Relaxed surfaces of Sc2TiN3 (P4/nmm)

Miller indices refer to the conventional cell with roughly a = 3.1 Å, c = 13.3 Å. A slab's termination, or an adsorbate's site, needn't be the most stable one. Unless it was free, the lattice is the bulk crystal's, which may come from another functional.

A (001) slab (6 N, 4 Sc and 2 Ti atoms), relaxed in r2SCAN with the first 4 atoms held:
12
Lattice="3.1178 0 0 0 3.1178 0 0 0 25.8513" pbc="T T F"
Sc 0.779 0.779 11.974
N 2.338 2.338 12.008
Ti 2.338 2.338 14.144
N 0.779 0.779 14.171
Sc 0.779 0.779 7.504
N 2.338 2.338 7.498
N 0.779 0.779 9.709
Sc 2.338 2.338 9.712
Ti 0.779 0.779 16.224
N 2.338 2.338 16.229
Sc 2.338 2.338 18.344
N 0.779 0.779 18.355

A (110) slab (30 N, 20 Sc and 10 Ti atoms), relaxed in r2SCAN:
60
Lattice="4.4092 0 0 0 13.2081 0 0 0 23.7184" pbc="T T F"
Sc 0 1.122 7.417
N 2.205 1.141 7.384
N 0 3.495 7.446
N 2.205 9.713 7.446
N 0 12.067 7.384
Sc 2.205 12.086 7.417
Sc 2.205 3.413 7.462
Sc 0 9.795 7.462
N 2.205 5.61 7.603
N 0 7.598 7.603
Ti 0 5.569 7.746
Ti 2.205 7.64 7.746
N 0 1.122 9.58
Sc 2.205 1.121 9.608
N 2.205 3.393 9.622
N 0 9.815 9.622
Sc 0 12.087 9.608
N 2.205 12.086 9.58
Sc 0 3.34 9.669
N 0 5.557 9.714
N 2.205 7.651 9.714
Sc 2.205 9.868 9.669
Ti 2.205 5.529 9.756
Ti 0 7.679 9.756
Sc 0 1.105 11.859
N 2.205 1.112 11.859
Sc 2.205 3.348 11.859
N 0 3.364 11.859
Ti 0 5.543 11.859
N 2.205 5.549 11.859
N 0 7.659 11.859
Ti 2.205 7.666 11.859
N 2.205 9.844 11.859
Sc 0 9.86 11.859
N 0 12.096 11.859
Sc 2.205 12.103 11.859
Sc 0 3.34 14.05
Ti 2.205 5.529 13.963
N 0 5.557 14.004
Ti 0 7.679 13.963
N 2.205 7.651 14.004
Sc 2.205 9.868 14.05
N 0 1.122 14.138
Sc 2.205 1.121 14.11
N 2.205 3.393 14.096
N 0 9.815 14.096
Sc 0 12.087 14.11
N 2.205 12.086 14.138
Ti 0 5.569 15.973
Ti 2.205 7.64 15.973
N 2.205 5.61 16.116
N 0 7.598 16.116
Sc 0 1.122 16.301
N 2.205 1.141 16.335
Sc 2.205 3.413 16.256
N 0 3.495 16.272
N 2.205 9.713 16.272
Sc 0 9.795 16.256
N 0 12.067 16.335
Sc 2.205 12.086 16.301

A (111) slab (30 N, 20 Sc and 10 Ti atoms), relaxed in r2SCAN:
60
Lattice="4.4092 0 0 2.2046 13.3908 0 0 0 25.4011" pbc="T T F"
N 2.205 1.261 7.321
Sc 4.409 1.3 7.338
Sc 2.205 3.314 7.836
N 4.409 3.351 7.821
N 2.205 5.411 8.352
Ti 4.409 5.348 8.499
N 4.409 7.328 8.704
Ti 2.205 7.344 8.858
N 2.205 9.428 8.907
Sc 4.409 9.473 8.942
Sc 2.205 11.617 9.246
N 4.409 11.648 9.22
Sc 2.205 0.473 9.338
N 4.409 0.546 9.364
N 2.205 2.861 9.947
Sc 4.409 2.774 9.98
N 4.409 4.949 10.421
Ti 2.205 4.914 10.461
N 2.205 7.01 10.796
Ti 4.409 7.038 10.846
N 4.409 9.137 11.084
Sc 2.205 9.184 11.147
N 2.205 11.385 11.395
Sc 4.409 11.398 11.423
N 2.205 0.188 11.73
Sc 4.409 0.184 11.719
Sc 2.205 2.364 12.093
N 4.409 2.39 12.106
N 2.205 4.56 12.508
Ti 4.409 4.559 12.504
Ti 2.205 6.654 12.897
N 4.409 6.653 12.893
N 2.205 8.823 13.295
Sc 4.409 8.849 13.309
Sc 2.205 11.029 13.682
N 4.409 11.025 13.671
N 2.205 13.219 14.006
Sc 4.409 13.206 13.978
Sc 4.409 2.029 14.254
N 2.205 2.076 14.317
Ti 2.205 4.175 14.555
N 4.409 4.203 14.605
Ti 4.409 6.299 14.94
N 2.205 6.264 14.981
Sc 2.205 8.44 15.421
N 4.409 8.352 15.454
N 2.205 10.667 16.037
Sc 4.409 10.74 16.063
Sc 2.205 12.987 16.155
N 4.409 12.956 16.181
Sc 2.205 1.74 16.459
N 4.409 1.785 16.494
Ti 4.409 3.869 16.543
N 2.205 3.885 16.697
Ti 2.205 5.865 16.902
N 4.409 5.802 17.05
N 2.205 7.862 17.58
Sc 4.409 7.899 17.565
Sc 2.205 9.913 18.063
N 4.409 9.952 18.08
